Relaxed point defects in Rb2ZnGeTe4 (C2/c)

Each is one defect in a periodic cell, named by the atoms that it adds and removes. Nearby atoms may have rearranged, and its site needn't be the most stable one. Unless it was free, the lattice is the bulk crystal's, which may come from another functional.

One Te vacancy (Ge8Rb16Te31Zn8, charge +2), loosely relaxed in r2SCAN:
63
Lattice="0 -11.8865 0 -12.0687 0 0.0522 3.0963 0 -16.9541" pbc="T T T"
Te 2.068 -9.318 -15.747
Te -6.385 -6.943 -15.725
Te -3.72 -3.766 -15.675
Te -0.356 -0.998 -15.617
Rb -3.665 -9.836 -15.259
Rb -0.944 -6.48 -15.277
Rb 2.447 -3.941 -15.322
Rb -6.488 -0.942 -15.121
Zn -7.927 -8.587 -14.437
Ge 0.826 -11.049 -14.231
Ge -5.209 -5.218 -14.153
Zn -2.229 -2.215 -13.992
Te -0.835 -9.552 -12.902
Te -6.908 -3.868 -12.754
Te -9.701 -0.723 -12.765
Te -3.681 -6.806 -12.686
Te -0.549 -3.83 -12.664
Te -3.734 -0.587 -12.693
Te -6.698 -9.531 -12.442
Zn -5.217 -2.24 -11.405
Ge -8.284 -11.122 -11.157
Ge -2.198 -5.187 -11.228
Zn 0.439 -8.611 -10.938
Rb -0.862 -0.876 -10.319
Rb -3.786 -9.833 -10.15
Rb -6.487 -6.479 -10.099
Rb -9.922 -3.959 -10.091
Te -7.036 -1.023 -9.765
Te -0.835 -6.769 -9.656
Te -3.739 -3.778 -9.717
Te -9.734 -9.651 -9.573
Te 1.001 -2.04 -7.267
Te -1.95 -10.834 -7.192
Te -5.055 -8.06 -7.187
Te -7.974 -4.869 -7.146
Rb -5.198 -2.104 -6.667
Rb 0.767 -8.085 -6.598
Rb -8.197 -11.234 -6.454
Rb -2.225 -5.262 -6.453
Ge -0.683 -0.739 -5.788
Ge -6.721 -6.688 -5.749
Zn -3.749 -9.687 -5.466
Zn -9.816 -3.685 -5.479
Te -8.335 -8.142 -4.395
Te -2.292 -2.168 -4.409
Te -5.226 -11.343 -4.199
Te 0.752 -11.074 -4.223
Te -11.273 -5.343 -4.186
Te -5.284 -5.123 -4.199
Te -2.157 -8.154 -4.012
Te -8.206 -2.192 -3.999
Zn -6.727 -9.679 -2.956
Zn -0.683 -3.687 -2.957
Ge -3.806 -6.702 -2.69
Ge -9.84 -0.752 -2.649
Rb -2.275 -11.226 -1.904
Rb -8.302 -5.256 -1.94
Rb -11.272 -8.083 -1.806
Rb -5.311 -2.098 -1.739
Te -8.604 -10.822 -1.267
Te -2.588 -4.855 -1.316
Te -5.412 -8.085 -1.212
Te -11.474 -2.072 -1.14

One Te vacancy (Ge8Rb16Te31Zn8, charge -2), relaxed in r2SCAN:
63
Lattice="0 -11.8865 0 -12.0687 0 0.0522 3.0963 0 -16.9541" pbc="T T T"
Te 2.43 -9.655 -15.757
Te -3.534 -3.847 -15.738
Te -6.551 -6.824 -15.64
Te -0.257 -1.172 -15.63
Rb 2.412 -3.989 -15.212
Rb -3.818 -9.656 -15.039
Rb -0.559 -6.735 -15.008
Rb -6.91 -0.495 -14.913
Ge -5.21 -5.107 -14.241
Zn -2.19 -2.156 -14.066
Ge 1.169 -11.313 -13.959
Zn -8.275 -8.193 -13.93
Te -0.784 -9.706 -12.942
Te -6.811 -3.646 -12.845
Te -3.719 -6.661 -12.679
Te 2.297 -6.528 -12.653
Te -3.745 -0.583 -12.744
Te -0.596 -3.681 -12.552
Te -6.651 -9.652 -12.458
Ge -8.543 -11.356 -11.463
Zn 0.798 -8.254 -11.42
Zn -5.229 -2.133 -11.322
Ge -2.205 -5.114 -11.137
Rb -0.639 -0.557 -10.482
Rb -3.666 -9.717 -10.366
Rb -6.839 -6.689 -10.367
Rb -9.71 -3.765 -10.254
Te -9.904 -9.817 -9.662
Te -0.957 -6.911 -9.734
Te -3.871 -3.797 -9.657
Te -7.032 -1.033 -9.705
Te 0.923 -2.121 -7.272
Te -1.984 -10.876 -7.206
Te -5.085 -8.059 -7.241
Te -7.99 -4.912 -7.163
Rb 0.857 -8.091 -6.806
Rb -5.216 -2.076 -6.753
Rb -8.218 -11.205 -6.659
Rb -2.207 -5.264 -6.577
Ge -6.732 -6.712 -5.761
Ge -0.707 -0.762 -5.787
Zn -3.785 -9.69 -5.518
Zn -9.822 -3.738 -5.492
Te -8.335 -8.164 -4.378
Te -2.303 -2.191 -4.378
Te -5.242 -11.341 -4.209
Te 0.753 -11.088 -4.234
Te -11.284 -5.402 -4.193
Te -5.292 -5.157 -4.192
Te -2.18 -8.186 -4.039
Te -8.202 -2.213 -4.044
Zn -6.723 -9.687 -2.915
Zn -0.691 -3.738 -2.941
Ge -3.807 -6.736 -2.675
Ge -9.826 -0.778 -2.66
Rb -8.317 -5.259 -1.82
Rb -2.298 -11.203 -1.699
Rb -11.317 -8.114 -1.675
Rb -5.305 -2.054 -1.641
Te -8.567 -10.879 -1.257
Te -2.602 -4.89 -1.306
Te -5.39 -8.105 -1.158
Te -11.407 -2.142 -1.139

One Te vacancy (Ge8Rb16Te31Zn8, charge +1, atomic moments summing to 0.6 μB), loosely relaxed in r2SCAN:
63
Lattice="0 -11.8865 0 -12.0687 0 0.0522 3.0963 0 -16.9541" pbc="T T T"
Te 2.089 -9.238 -15.782
Te -6.463 -6.936 -15.745
Te -3.659 -3.704 -15.705
Te -0.454 -1.025 -15.639
Rb -0.951 -6.481 -15.252
Rb 2.427 -3.948 -15.295
Rb -3.692 -9.829 -15.209
Rb -6.479 -0.972 -15.088
Zn -7.906 -8.623 -14.465
Ge 0.778 -11.019 -14.275
Ge -5.2 -5.195 -14.179
Zn -2.238 -2.214 -14.005
Te -0.89 -9.516 -12.854
Te 2.331 -0.729 -12.803
Te -6.957 -3.862 -12.731
Te -3.741 -0.618 -12.656
Te -3.662 -6.82 -12.644
Te -0.555 -3.815 -12.647
Te -6.705 -9.556 -12.447
Zn -5.26 -2.271 -11.394
Ge -8.295 -11.151 -11.16
Ge -2.179 -5.204 -11.208
Zn 0.426 -8.59 -10.923
Rb -0.83 -0.843 -10.378
Rb -3.778 -9.83 -10.193
Rb -6.468 -6.472 -10.143
Rb -9.871 -3.904 -10.143
Te -3.719 -3.771 -9.705
Te -6.99 -0.968 -9.71
Te -9.725 -9.644 -9.576
Te -0.709 -6.677 -9.61
Te 0.988 -2.051 -7.282
Te -1.96 -10.852 -7.195
Te -5.066 -8.069 -7.209
Te -7.975 -4.878 -7.155
Rb -5.184 -2.11 -6.673
Rb 0.768 -8.112 -6.599
Rb -8.197 -11.229 -6.463
Rb -2.216 -5.264 -6.462
Ge -6.719 -6.693 -5.758
Ge -0.68 -0.747 -5.79
Zn -3.761 -9.689 -5.481
Zn -9.82 -3.69 -5.492
Te -8.33 -8.143 -4.395
Te -2.285 -2.176 -4.404
Te -5.229 -11.343 -4.201
Te 0.754 -11.08 -4.222
Te -11.27 -5.352 -4.195
Te -5.279 -5.135 -4.204
Te -2.158 -8.168 -4.024
Te -8.202 -2.202 -4.011
Zn -0.676 -3.704 -2.951
Zn -6.73 -9.683 -2.945
Ge -3.803 -6.716 -2.691
Ge -9.836 -0.768 -2.653
Rb -8.292 -5.26 -1.887
Rb -2.277 -11.226 -1.849
Rb -11.263 -8.099 -1.811
Rb -5.304 -2.107 -1.751
Te -8.602 -10.84 -1.271
Te -2.592 -4.861 -1.328
Te -5.41 -8.091 -1.204
Te -11.457 -2.093 -1.134

One Te vacancy (Ge8Rb16Te31Zn8, charge -1, atomic moments summing to 0.6 μB), loosely relaxed in r2SCAN:
63
Lattice="0 -11.8865 0 -12.0687 0 0.0522 3.0963 0 -16.9541" pbc="T T T"
Te 2.488 -9.685 -15.741
Te -3.464 -3.815 -15.739
Te -6.479 -6.842 -15.647
Te 0.03 -1.244 -15.447
Rb 2.569 -4.131 -15.308
Rb -3.823 -9.617 -15.072
Rb -0.595 -6.703 -15.003
Rb -6.823 -0.573 -14.985
Ge -5.159 -5.087 -14.262
Zn -8.253 -8.121 -13.958
Zn -2.112 -2.143 -14.011
Ge 1.27 -11.21 -13.901
Te -0.725 -9.749 -12.915
Te -6.795 -3.678 -12.869
Te -3.748 -0.555 -12.789
Te -3.726 -6.666 -12.678
Te 2.287 -6.52 -12.653
Te -6.708 -9.668 -12.494
Te -0.6 -3.731 -12.517
Ge -8.654 -11.226 -11.527
Zn 0.77 -8.204 -11.391
Zn -5.254 -2.119 -11.391
Ge -2.242 -5.115 -11.115
Rb -6.818 -6.641 -10.363
Rb -0.787 -0.673 -10.397
Rb -3.725 -9.735 -10.329
Rb -9.827 -3.864 -10.188
Te -7.255 -1.087 -9.896
Te -9.996 -9.85 -9.677
Te -1.022 -6.944 -9.723
Te -3.897 -3.742 -9.665
Te -1.979 -10.856 -7.186
Te -5.084 -8.041 -7.24
Te -8.005 -4.917 -7.15
Te 0.925 -2.108 -7.25
Rb 0.828 -8.075 -6.764
Rb -5.297 -2.062 -6.78
Rb -8.235 -11.224 -6.665
Rb -2.224 -5.251 -6.556
Ge -6.734 -6.709 -5.754
Ge -0.72 -0.762 -5.773
Zn -3.787 -9.677 -5.512
Zn -9.826 -3.735 -5.477
Te -8.335 -8.167 -4.38
Te -2.325 -2.187 -4.372
Te -5.24 -11.339 -4.224
Te 0.752 -11.083 -4.238
Te -11.278 -5.397 -4.169
Te -5.3 -5.149 -4.188
Te -2.176 -8.183 -4.025
Te -8.192 -2.213 -4.043
Zn -6.711 -9.683 -2.928
Zn -0.696 -3.73 -2.944
Ge -3.809 -6.728 -2.678
Ge -9.82 -0.773 -2.673
Rb -8.289 -5.246 -1.842
Rb -2.275 -11.223 -1.706
Rb -11.276 -8.135 -1.702
Rb -5.27 -1.988 -1.601
Te -8.536 -10.897 -1.265
Te -2.614 -4.876 -1.308
Te -5.373 -8.114 -1.158
Te -11.428 -2.106 -1.157

One Rb vacancy (Ge8Rb15Te32Zn8, charge -1), relaxed in r2SCAN:
63
Lattice="0 -11.8865 0 -12.0687 0 0.0522 3.0963 0 -16.9541" pbc="T T T"
Te 2.46 -9.752 -15.754
Te -3.61 -3.802 -15.718
Te -6.603 -6.822 -15.59
Te -0.219 -1.215 -15.57
Rb 2.557 -4.016 -15.261
Rb -0.747 -6.732 -15.076
Rb -6.432 -0.482 -15.014
Ge 0.888 -11.152 -14.24
Ge -5.216 -5.14 -14.193
Zn -2.234 -2.222 -13.963
Zn -8.316 -8.164 -13.914
Te -0.806 -9.731 -12.948
Te -6.789 -3.644 -12.82
Te -3.746 -6.796 -12.735
Te 2.24 -6.546 -12.668
Te -9.65 -0.824 -12.701
Te -3.677 -0.557 -12.648
Te -6.664 -9.67 -12.458
Te -0.668 -3.827 -12.533
Zn 0.783 -8.263 -11.429
Zn -5.118 -2.2 -11.334
Ge -2.308 -5.245 -11.161
Ge -8.289 -11.112 -11.106
Rb -6.782 -6.586 -10.365
Rb -0.699 -0.715 -10.416
Rb -3.735 -9.748 -10.298
Rb -9.789 -3.794 -10.263
Te -1.034 -7.038 -9.754
Te -7.001 -1.006 -9.698
Te -9.993 -9.859 -9.6
Te -3.904 -3.901 -9.618
Te -5.088 -8.029 -7.278
Te 0.923 -2.132 -7.285
Te -1.96 -10.861 -7.214
Te -8.035 -4.927 -7.172
Rb 0.836 -8.015 -6.697
Rb -5.201 -2.119 -6.674
Rb -8.224 -11.2 -6.54
Rb -2.167 -5.245 -6.544
Ge -6.716 -6.688 -5.775
Ge -0.699 -0.759 -5.798
Zn -3.773 -9.658 -5.55
Zn -9.83 -3.732 -5.485
Te -8.324 -8.133 -4.394
Te -2.305 -2.175 -4.39
Te -5.228 -11.329 -4.265
Te 0.758 -11.055 -4.275
Te -5.288 -5.104 -4.224
Te -2.161 -8.138 -4.082
Te -11.266 -5.363 -4.121
Te -8.209 -2.222 -4.031
Zn -6.688 -9.664 -2.96
Zn -0.675 -3.671 -2.909
Ge -3.82 -6.714 -2.71
Ge -9.827 -0.737 -2.687
Rb -2.32 -11.175 -1.843
Rb -8.268 -5.297 -1.825
Rb -11.292 -8.112 -1.723
Rb -5.443 -1.926 -1.618
Te -8.532 -10.841 -1.326
Te -2.627 -4.841 -1.338
Te -5.35 -8.119 -1.189
Te -11.441 -2.027 -1.129

One Zn vacancy (Ge8Rb16Te32Zn7, charge -2), relaxed in r2SCAN:
63
Lattice="0 -11.8865 0 -12.0687 0 0.0522 3.0963 0 -16.9541" pbc="T T T"
Te 2.523 -9.903 -15.76
Te -3.668 -3.774 -15.746
Te -6.4 -7.046 -15.592
Te -0.425 -1.064 -15.638
Rb -3.603 -9.854 -15.353
Rb 2.36 -3.852 -15.211
Rb -0.685 -6.546 -15.122
Rb -6.699 -0.705 -15.083
Ge 0.839 -11.147 -14.253
Ge -5.191 -5.202 -14.218
Zn -8.313 -8.235 -13.978
Zn -2.303 -2.218 -13.993
Te -0.792 -9.676 -12.914
Te -6.795 -3.75 -12.823
Te -3.676 -6.782 -12.727
Te 2.304 -6.558 -12.722
Te 2.307 -0.862 -12.716
Te -3.737 -0.546 -12.676
Te -6.68 -9.708 -12.489
Te -0.653 -3.714 -12.533
Zn 0.845 -8.219 -11.417
Zn -5.166 -2.221 -11.376
Ge -2.229 -5.217 -11.163
Ge -8.297 -11.162 -11.131
Rb -6.79 -6.61 -10.311
Rb -0.729 -0.673 -10.338
Rb -3.803 -9.782 -10.154
Rb -9.827 -3.865 -10.163
Te -0.952 -6.997 -9.741
Te -3.842 -3.848 -9.666
Te -7.027 -1.068 -9.729
Te -9.967 -9.857 -9.632
Te -5.013 -7.867 -7.325
Te 1.02 -2.089 -7.252
Te -1.768 -10.687 -7.249
Te -8.023 -4.863 -7.138
Rb 1.116 -7.88 -6.632
Rb -5.289 -2.281 -6.648
Rb -2.111 -5.264 -6.548
Rb -8.295 -11.332 -6.395
Ge -0.662 -0.686 -5.823
Ge -6.75 -6.739 -5.721
Zn -3.856 -9.68 -5.613
Zn -9.763 -3.659 -5.39
Te -5.307 -11.375 -4.491
Te -2.281 -2.191 -4.522
Te -8.111 -8.314 -4.346
Te 0.711 -11.04 -4.198
Te -5.264 -5.136 -4.186
Te -2.19 -8.12 -4.145
Te -11.204 -5.317 -4.071
Te -8.284 -2.181 -3.75
Zn -0.696 -3.642 -2.948
Ge -3.767 -6.729 -2.647
Ge -9.976 -0.685 -2.483
Rb -2.515 -11.065 -2.017
Rb -8.088 -5.568 -1.851
Rb -5.249 -2.024 -1.887
Rb -11.513 -7.982 -1.705
Te -2.527 -4.841 -1.316
Te -8.846 -10.72 -1.172
Te -5.135 -8.164 -1.099
Te -11.724 -1.978 -1.075

One Zn vacancy (Ge8Rb16Te32Zn7, charge -1, atomic moments summing to 0.6 μB), relaxed in r2SCAN:
63
Lattice="0 -11.8865 0 -12.0687 0 0.0522 3.0963 0 -16.9541" pbc="T T T"
Te -3.638 -3.803 -15.756
Te 2.579 -9.984 -15.747
Te -6.365 -7.078 -15.579
Te -0.405 -1.071 -15.65
Rb -3.625 -9.841 -15.339
Rb 2.358 -3.823 -15.19
Rb -0.695 -6.516 -15.057
Rb -6.679 -0.734 -15.081
Ge 0.843 -11.155 -14.248
Ge -5.178 -5.204 -14.221
Zn -8.302 -8.26 -13.988
Zn -2.262 -2.229 -14.004
Te -0.787 -9.666 -12.927
Te 2.313 -6.558 -12.769
Te -6.798 -3.756 -12.843
Te -3.679 -6.764 -12.692
Te 2.294 -0.853 -12.693
Te -3.733 -0.556 -12.724
Te -6.689 -9.74 -12.485
Te -0.655 -3.74 -12.514
Zn 0.83 -8.178 -11.441
Zn -5.178 -2.212 -11.414
Ge -8.31 -11.166 -11.113
Ge -2.237 -5.208 -11.121
Rb -6.809 -6.63 -10.367
Rb -0.767 -0.691 -10.369
Rb -3.782 -9.814 -10.23
Rb -9.818 -3.91 -10.176
Te -0.932 -6.986 -9.719
Te -3.865 -3.809 -9.665
Te -7.024 -1.08 -9.728
Te -9.968 -9.819 -9.641
Te -4.806 -7.728 -7.417
Te -1.837 -10.732 -7.272
Te 0.856 -2.209 -7.207
Te -8.075 -5.022 -7.06
Rb -8.519 -11.515 -6.575
Rb -5.409 -2.263 -6.616
Rb -10.785 -7.879 -6.466
Rb -2.027 -5.155 -6.542
Ge -6.586 -6.803 -5.766
Ge -0.734 -0.686 -5.798
Zn -3.75 -9.544 -5.717
Zn -9.781 -3.689 -5.346
Te -5.426 -11.092 -4.551
Te -2.395 -2.127 -4.468
Te -7.764 -8.59 -4.373
Te 0.686 -11.022 -4.238
Te -2.13 -8.073 -4.17
Te -5.252 -5.147 -4.172
Te -11.214 -5.31 -3.977
Te -8.313 -2.168 -3.761
Zn -0.755 -3.616 -2.91
Ge -3.73 -6.734 -2.645
Ge -10.015 -0.643 -2.505
Rb -2.511 -11.007 -1.973
Rb -8.03 -5.738 -1.855
Rb -5.288 -1.992 -1.844
Rb -11.682 -7.866 -1.527
Te -2.545 -4.831 -1.301
Te -8.909 -10.636 -1.228
Te -5.022 -8.212 -1.074
Te -11.788 -1.9 -1.11

One interstitial Te atom (Ge8Rb16Te33Zn8, charge -2), loosely relaxed in r2SCAN:
65
Lattice="0 -11.8865 0 -12.0687 0 0.0522 3.0963 0 -16.9541" pbc="T T T"
Te 1.34 -1.714 -16.781
Te 2.631 -9.382 -15.806
Te -3.476 -3.599 -15.738
Te -6.594 -7.102 -15.555
Te -1.169 -0.899 -15.6
Rb -9.25 -4.66 -15.325
Rb -3.755 -9.767 -15.057
Rb -0.67 -6.509 -14.988
Rb -6.879 -0.569 -15.031
Ge 0.815 -11.017 -14.539
Ge -5.163 -5.148 -14.407
Zn -8.347 -8.14 -13.736
Zn -2.4 -2.342 -13.695
Te -0.809 -9.602 -12.929
Te -6.816 -3.704 -12.942
Te -3.707 -6.724 -12.753
Te 2.308 -0.764 -12.843
Te -3.827 -0.568 -12.531
Te 2.26 -6.518 -12.424
Te -0.659 -3.779 -12.377
Te -6.741 -9.706 -12.333
Zn 0.719 -8.245 -11.316
Zn -5.317 -2.269 -11.32
Ge -8.411 -11.22 -11.082
Ge -2.317 -5.258 -11.082
Rb -0.681 -0.57 -10.502
Rb -6.712 -6.53 -10.403
Rb -3.675 -9.673 -10.293
Rb -9.667 -3.623 -10.313
Te -1.034 -6.972 -9.594
Te -3.973 -3.904 -9.607
Te -7.036 -1.02 -9.598
Te -10.042 -9.901 -9.537
Te -5.017 -7.936 -7.31
Te 0.947 -2.091 -7.3
Te -1.862 -10.818 -7.229
Te -7.993 -4.912 -7.218
Rb 0.893 -8.024 -6.722
Rb -5.136 -2.118 -6.677
Rb -2.123 -5.151 -6.551
Rb -8.249 -11.198 -6.538
Ge -6.663 -6.641 -5.79
Ge -0.632 -0.713 -5.78
Zn -3.701 -9.577 -5.615
Zn -9.795 -3.726 -5.546
Te -5.189 -11.241 -4.353
Te -8.265 -8.106 -4.414
Te -2.212 -2.112 -4.336
Te -11.224 -5.385 -4.213
Te -5.234 -5.11 -4.211
Te -11.254 -11.101 -4.102
Te -2.112 -8.075 -4.131
Te -8.1 -2.243 -4.146
Zn -6.636 -9.629 -2.968
Zn -0.626 -3.726 -2.96
Ge -3.699 -6.65 -2.652
Ge -9.671 -0.812 -2.699
Rb -5.217 -2.017 -1.9
Rb -11.116 -8.149 -1.847
Rb -2.603 -10.714 -1.734
Rb -8.208 -5.27 -1.738
Te -8.42 -10.894 -1.321
Te -2.578 -4.673 -1.28
Te -5.319 -8.104 -1.185
Te -11.013 -2.445 -1.176

One interstitial Te atom (Ge8Rb16Te33Zn8, charge -1, atomic moments summing to 0.6 μB), relaxed in r2SCAN:
65
Lattice="0 -11.8865 0 -12.0687 0 0.0522 3.0963 0 -16.9541" pbc="T T T"
Te 1.618 -1.64 -16.878
Te 2.402 -9.454 -15.762
Te -3.531 -3.742 -15.735
Te -6.518 -7.052 -15.55
Te -0.903 -0.756 -15.56
Rb -9.235 -4.632 -15.34
Rb -3.72 -9.768 -15.101
Rb -6.938 -0.585 -15.075
Rb -0.68 -6.53 -15.019
Ge 0.771 -10.972 -14.273
Ge -5.18 -5.156 -14.27
Zn -8.367 -8.145 -13.821
Zn -2.374 -2.296 -13.837
Te -6.832 -3.683 -12.9
Te -0.865 -9.556 -12.814
Te 2.289 -0.802 -12.793
Te -3.705 -6.752 -12.711
Te -3.815 -0.56 -12.628
Te 2.273 -6.51 -12.485
Te -6.76 -9.719 -12.43
Te -0.672 -3.752 -12.447
Zn 0.756 -8.178 -11.276
Zn -5.266 -2.223 -11.336
Ge -8.394 -11.194 -11.1
Ge -2.298 -5.22 -11.104
Rb -6.748 -6.576 -10.378
Rb -0.737 -0.624 -10.426
Rb -9.741 -3.688 -10.254
Rb -3.784 -9.75 -10.233
Te -10.016 -9.877 -9.559
Te -1.05 -6.958 -9.615
Te -3.955 -3.873 -9.63
Te -7.049 -1.025 -9.65
Te -5.006 -7.928 -7.301
Te 0.957 -2.088 -7.265
Te -1.855 -10.791 -7.218
Te -7.98 -4.906 -7.21
Rb 0.897 -8.029 -6.726
Rb -5.159 -2.129 -6.674
Rb -8.26 -11.208 -6.533
Rb -2.121 -5.139 -6.55
Ge -6.668 -6.65 -5.787
Ge -0.641 -0.702 -5.775
Zn -3.716 -9.581 -5.599
Zn -9.771 -3.734 -5.52
Te -5.206 -11.256 -4.353
Te -8.271 -8.119 -4.417
Te -2.223 -2.103 -4.333
Te -11.207 -5.415 -4.219
Te -5.245 -5.106 -4.212
Te -11.271 -11.08 -4.095
Te -2.123 -8.065 -4.125
Te -8.081 -2.248 -4.112
Zn -6.638 -9.628 -2.974
Zn -0.635 -3.75 -3.024
Ge -3.714 -6.643 -2.675
Ge -9.665 -0.779 -2.723
Rb -2.617 -10.749 -1.828
Rb -11.168 -8.16 -1.786
Rb -8.188 -5.324 -1.799
Rb -5.213 -2.006 -1.797
Te -8.425 -10.886 -1.303
Te -2.555 -4.729 -1.307
Te -5.31 -8.091 -1.203
Te -10.976 -2.49 -1.242

One interstitial Rb atom (Ge8Rb17Te32Zn8, charge +1), relaxed in r2SCAN:
65
Lattice="0 -11.8865 0 -12.0687 0 0.0522 3.0963 0 -16.9541" pbc="T T T"
Te 2.717 -10.027 -15.78
Te -6.477 -6.862 -15.624
Te -3.765 -3.631 -15.648
Te -0.348 -1.151 -15.579
Rb 2.5 -3.832 -15.215
Rb -3.998 -9.645 -15.014
Rb -0.859 -6.214 -15.024
Rb -6.574 -0.812 -14.967
Ge 0.953 -11.197 -14.248
Ge -5.251 -5.113 -14.143
Zn -8.262 -8.188 -13.994
Zn -2.338 -2.15 -13.895
Te -0.76 -9.607 -13.163
Te 2.249 -6.522 -12.883
Te -3.712 -6.691 -12.681
Te -6.85 -3.725 -12.698
Te -9.732 -0.865 -12.608
Te -0.7 -3.648 -12.46
Te -3.749 -0.487 -12.546
Te -6.69 -9.679 -12.444
Zn 0.801 -8.153 -11.552
Zn -5.204 -2.188 -11.286
Ge -8.307 -11.139 -11.095
Ge -2.286 -5.123 -11.091
Rb -0.727 -0.547 -10.352
Rb -6.85 -6.671 -10.321
Rb -3.671 -9.605 -10.217
Rb -9.987 -4.07 -10.134
Te -0.924 -6.936 -9.795
Te -9.988 -9.737 -9.708
Te -7.106 -1.063 -9.666
Te -3.96 -3.881 -9.568
Te 1.093 -1.914 -7.364
Te -7.883 -4.868 -7.201
Te -2.062 -10.85 -7.051
Te -5.136 -8.231 -7.1
Rb 0.734 -8.237 -6.719
Rb -5 -1.703 -6.653
Rb -8.111 -11.054 -6.56
Rb -2.322 -5.484 -6.593
Ge -0.624 -0.771 -5.821
Ge -6.739 -6.696 -5.747
Zn -9.797 -3.687 -5.624
Zn -3.769 -9.675 -5.251
Te 0.797 -5.435 -4.494
Te -2.189 -2.338 -4.523
Te -8.368 -8.133 -4.384
Te -5.262 -5.033 -4.33
Te -8.101 -2.149 -4.23
Te -11.291 -11.104 -4.138
Te -5.078 -11.215 -3.657
Te -2.268 -8.158 -3.676
Zn -0.581 -3.846 -3.036
Zn -6.773 -9.485 -2.763
Ge -9.675 -0.786 -2.735
Ge -3.946 -6.514 -2.607
Rb -8.496 -5.067 -2.043
Rb -1.605 -0.26 -1.76
Rb -11.241 -8.004 -1.741
Rb -5.403 -2.263 -1.691
Te -2.516 -4.775 -1.297
Te -11.009 -2.47 -1.253
Te -8.606 -10.848 -1.215
Te -5.906 -7.42 -1.097
Rb -3.616 -9.796 -0.46

One interstitial Zn atom (Ge8Rb16Te32Zn9, charge +2), relaxed in r2SCAN:
65
Lattice="0 -11.8865 0 -12.0687 0 0.0522 3.0963 0 -16.9541" pbc="T T T"
Zn 2.476 -0.493 -16.735
Te 2.594 -9.904 -15.847
Te 0.126 -1.213 -15.806
Te -6.468 -6.961 -15.6
Te -3.608 -3.889 -15.63
Rb 2.688 -4.244 -15.31
Rb -3.775 -9.647 -15.108
Rb -0.795 -6.557 -15.05
Rb -6.261 -0.92 -15.004
Ge 0.939 -11.166 -14.232
Ge -5.202 -5.267 -14.109
Zn -8.117 -8.186 -13.848
Zn -2.513 -2.619 -13.601
Te -0.78 -9.759 -13.018
Te 2.229 -6.672 -12.783
Te -9.591 -0.889 -12.788
Te -6.78 -3.778 -12.734
Te -3.74 -6.853 -12.606
Te -3.618 -0.597 -12.585
Te -6.601 -9.823 -12.538
Te -0.601 -3.907 -12.435
Zn 0.776 -8.286 -11.41
Zn -5.134 -2.267 -11.292
Ge -8.259 -11.208 -11.149
Ge -2.268 -5.318 -11.05
Rb -6.895 -6.733 -10.297
Rb -0.627 -0.662 -10.325
Rb -9.734 -3.814 -10.216
Rb -4.089 -10.094 -9.895
Te -9.945 -9.901 -9.689
Te -1.093 -7.224 -9.734
Te -6.99 -1.06 -9.69
Te -3.89 -3.931 -9.593
Te -4.969 -7.74 -7.251
Te 0.879 -2.088 -7.158
Te -1.769 -10.637 -7.113
Te -8.073 -4.847 -7.113
Rb 1 -7.765 -6.747
Rb -5.259 -2.198 -6.639
Rb -8.395 -11.256 -6.537
Rb -2.055 -5.027 -6.516
Ge -6.714 -6.591 -5.735
Ge -0.699 -0.645 -5.695
Zn -3.769 -9.483 -5.586
Zn -9.841 -3.67 -5.403
Te -5.298 -11.212 -4.452
Te -8.318 -8.082 -4.394
Te -2.345 -1.978 -4.242
Te 0.734 -10.979 -4.109
Te -2.162 -7.932 -4.118
Te -5.34 -4.998 -4.142
Te -11.239 -5.256 -3.954
Te -8.208 -2.177 -3.937
Zn -6.671 -9.594 -3.005
Zn -0.869 -3.685 -2.943
Ge -3.811 -6.575 -2.698
Ge -9.742 -0.601 -2.644
Rb -2.706 -10.736 -2.036
Rb -11.262 -8.054 -1.768
Rb -8.176 -5.347 -1.807
Rb -5.399 -1.876 -1.696
Te -8.453 -10.771 -1.232
Te -5.341 -8.052 -1.207
Te -2.702 -4.727 -1.233
Te -11.269 -2.115 -1.076

One interstitial Zn atom (Ge8Rb16Te32Zn9, charge +1, atomic moments summing to 0.6 μB), relaxed in r2SCAN:
65
Lattice="0 -11.8865 0 -12.0687 0 0.0522 3.0963 0 -16.9541" pbc="T T T"
Zn 2.481 -0.482 -16.695
Te 2.613 -9.865 -15.935
Te 0.165 -1.401 -15.945
Te -3.599 -3.878 -15.651
Te -6.455 -6.969 -15.59
Rb 2.672 -4.232 -15.296
Rb -3.746 -9.672 -15.091
Rb -0.748 -6.565 -15.049
Rb -6.353 -0.84 -14.944
Ge 0.82 -11.178 -14.278
Ge -5.19 -5.246 -14.112
Zn -8.162 -8.228 -13.896
Zn -2.488 -2.592 -13.651
Te -0.876 -9.7 -12.899
Te 2.246 -6.672 -12.771
Te -6.796 -3.757 -12.772
Te -9.633 -0.905 -12.746
Te -3.721 -6.834 -12.614
Te -3.627 -0.605 -12.609
Te -6.632 -9.799 -12.498
Te -0.605 -3.879 -12.438
Zn 0.774 -8.282 -11.395
Zn -5.149 -2.263 -11.308
Ge -8.296 -11.229 -11.147
Ge -2.258 -5.298 -11.05
Rb -0.617 -0.604 -10.394
Rb -6.895 -6.738 -10.314
Rb -9.719 -3.781 -10.228
Rb -3.983 -9.993 -10.005
Te -1.029 -7.119 -9.672
Te -6.917 -0.986 -9.662
Te -9.903 -9.846 -9.645
Te -3.88 -3.899 -9.605
Te -4.975 -7.763 -7.279
Te 0.877 -2.09 -7.182
Te -1.786 -10.665 -7.141
Te -8.122 -4.891 -7.108
Rb 0.952 -7.819 -6.705
Rb -5.262 -2.207 -6.633
Rb -8.387 -11.258 -6.54
Rb -2.06 -5.065 -6.496
Ge -6.704 -6.607 -5.743
Ge -0.697 -0.65 -5.708
Zn -3.769 -9.49 -5.602
Zn -9.872 -3.674 -5.396
Te -5.302 -11.221 -4.466
Te -8.303 -8.106 -4.41
Te -2.338 -2.006 -4.27
Te 0.731 -10.985 -4.105
Te -2.149 -7.974 -4.102
Te -5.328 -5.029 -4.142
Te -11.274 -5.261 -3.945
Te -8.211 -2.195 -3.929
Zn -6.656 -9.612 -2.996
Zn -0.858 -3.662 -2.881
Ge -3.775 -6.585 -2.673
Ge -9.74 -0.614 -2.641
Rb -2.741 -10.771 -1.995
Rb -11.209 -8.078 -1.766
Rb -8.179 -5.371 -1.778
Rb -5.42 -1.837 -1.649
Te -8.416 -10.81 -1.221
Te -5.297 -8.111 -1.21
Te -2.75 -4.671 -1.201
Te -11.261 -2.116 -1.075
